Relaxed structures from a DFT study of the aqueous cleavage of the Si-Si bond of Si(OH)-Si across the dimer of a nine-atom cage cut from Si(100) and capped with H (a cluster model of silicon) by HF2⁻; 3 further explicit waters

They can include metastable forms and fragments. Learned potentials proposed many of the starting structures.

The reactants' complex (2 F, 21 H, 4 O and 9 Si atoms, charge -1, singlet), relaxed in B3LYP-D4 in a continuum of water:
36
pbc="F F F"
O -0.764 0.475 -2.212
Si -0.726 -0.372 -0.781
Si -0.877 0.934 1.18
Si 0.045 -0.535 2.769
Si -1.296 -2.458 2.959
Si -1.651 -3.472 0.867
Si -2.521 -1.887 -0.634
Si 0.415 -3.896 -0.168
Si 1.223 -1.705 -0.454
Si 2.039 -1.097 1.665
F 0.139 4.406 -2.158
F 1.363 4.611 -0.225
O 1.297 2.022 -2.751
O -2.168 2.979 -1.918
O 2.871 2.356 -0.484
H 0.049 1.026 -2.437
H -2.273 1.339 1.499
H -0.039 2.162 1.099
H 0.255 0.08 4.109
H -0.638 -3.431 3.877
H -2.609 -2.092 3.559
H -2.51 -4.68 1.018
H -3.776 -1.244 -0.159
H -2.795 -2.537 -1.946
H 0.189 -4.575 -1.474
H 1.331 -4.741 0.645
H 2.227 -1.571 -1.546
H 2.817 -2.184 2.319
H 2.914 0.109 1.585
H 0.775 4.535 -1.129
H 0.871 2.906 -2.665
H 1.909 1.994 -1.978
H -1.366 3.542 -1.985
H -1.824 2.075 -2.058
H 2.741 1.758 0.268
H 2.366 3.169 -0.257

The products' complex (2 F, 21 H, 4 O and 9 Si atoms, charge -1, singlet), relaxed in B3LYP-D4 in a continuum of water:
36
pbc="F F F"
O 0.21 0.647 2.105
Si 1.342 1.492 1.302
Si 2.785 0.15 -0.005
Si 1.959 -0.35 -2.149
Si 1.075 1.578 -3.153
Si -0.697 2.409 -1.857
Si 0.215 3.207 0.153
Si -2.355 0.766 -1.581
Si -1.557 -1.324 -0.861
Si 0.278 -1.987 -2.162
F 2.331 2.21 2.407
F 0.38 -1.595 3.086
O -2.551 0.771 2.56
O -2.21 -1.928 3.361
O 1.176 -3.49 1.461
H -1.148 -1.263 0.56
H 3.107 -1.105 0.733
H 4.054 0.911 -0.184
H 3.108 -0.843 -2.966
H 0.594 1.239 -4.522
H 2.127 2.625 -3.282
H -1.321 3.564 -2.569
H 1.18 4.293 -0.179
H -0.843 3.774 1.035
H -2.984 0.563 -2.918
H -3.414 1.265 -0.662
H -2.656 -2.323 -0.984
H 0.815 -3.294 -1.694
H -0.171 -2.16 -3.573
H 0.338 -0.298 2.503
H -2.579 -0.17 2.843
H -1.602 0.894 2.346
H -2.493 -2.525 2.653
H -1.223 -1.858 3.256
H 1.836 -3.092 0.876
H 0.895 -2.752 2.064

An intermediate (2 F, 21 H, 4 O and 9 Si atoms, charge -1, singlet), relaxed in B3LYP-D4 in a continuum of water:
36
pbc="F F F"
O -0.559 -2.153 0.621
Si -0.212 -0.48 0.47
Si -1.567 1.3 1.241
Si -0.314 3.178 0.563
Si 1.51 3.422 2.024
Si 2.708 1.409 2.162
Si 1.23 -0.391 2.484
Si 3.458 0.837 0.016
Si 1.41 0.396 -1.042
Si 0.514 2.515 -1.531
F -1.344 -0.581 -1.023
F -3.502 -4.246 -1.138
O -3.928 -1.481 -0.722
O -0.932 -1.975 -3.284
O -1.152 -3.876 -1.348
H -0.095 -2.597 1.345
H -1.747 1.323 2.722
H -2.929 1.38 0.637
H -1.104 4.443 0.519
H 2.396 4.528 1.558
H 1.011 3.807 3.376
H 3.813 1.543 3.157
H 2.118 -1.592 2.659
H 0.534 -0.249 3.804
H 4.322 -0.377 0.091
H 4.243 1.899 -0.676
H 1.56 -0.419 -2.284
H -0.603 2.414 -2.514
H 1.51 3.478 -2.085
H -2.468 -4.104 -1.237
H -3.863 -2.446 -0.857
H -3.008 -1.16 -0.816
H -1.05 -1.349 -2.534
H -0.028 -1.817 -3.597
H -0.912 -3.26 -0.602
H -1.022 -3.32 -2.159

An intermediate (2 F, 21 H, 4 O and 9 Si atoms, charge -1, singlet), relaxed in B3LYP-D4 in a continuum of water:
36
pbc="F F F"
O -0.755 1.832 0.855
Si -1.598 0.519 1.409
Si -0.229 -1.369 1.773
Si 0.242 -2.513 -0.223
Si -1.811 -3.044 -1.228
Si -2.871 -1.056 -1.885
Si -3.492 0.082 0.073
Si -1.403 0.214 -3.213
Si 0.513 0.896 -2.024
Si 1.517 -1.21 -1.709
F -2.109 1.045 2.874
F 2.239 1.532 3.75
O 1.261 3.091 2.217
O 2.824 2.491 0.095
O 3.653 0.348 1.654
H 1.784 2.216 3.108
H 1.017 -0.947 2.469
H -0.982 -2.272 2.693
H 0.937 -3.781 0.158
H -2.677 -3.826 -0.299
H -1.569 -3.896 -2.428
H -4.129 -1.393 -2.618
H -4.179 1.37 -0.231
H -4.429 -0.761 0.871
H -1.181 -0.609 -4.446
H -2.197 1.392 -3.686
H 1.338 1.384 -3.201
H 1.74 -2.083 -2.907
H 2.87 -1.082 -1.078
H 2.092 2.151 -0.463
H 1.884 3.026 1.441
H 0.434 2.69 1.853
H 3.174 1.687 0.552
H -0.284 1.713 -0.029
H 3.204 -0.46 1.361
H 3.171 0.624 2.461
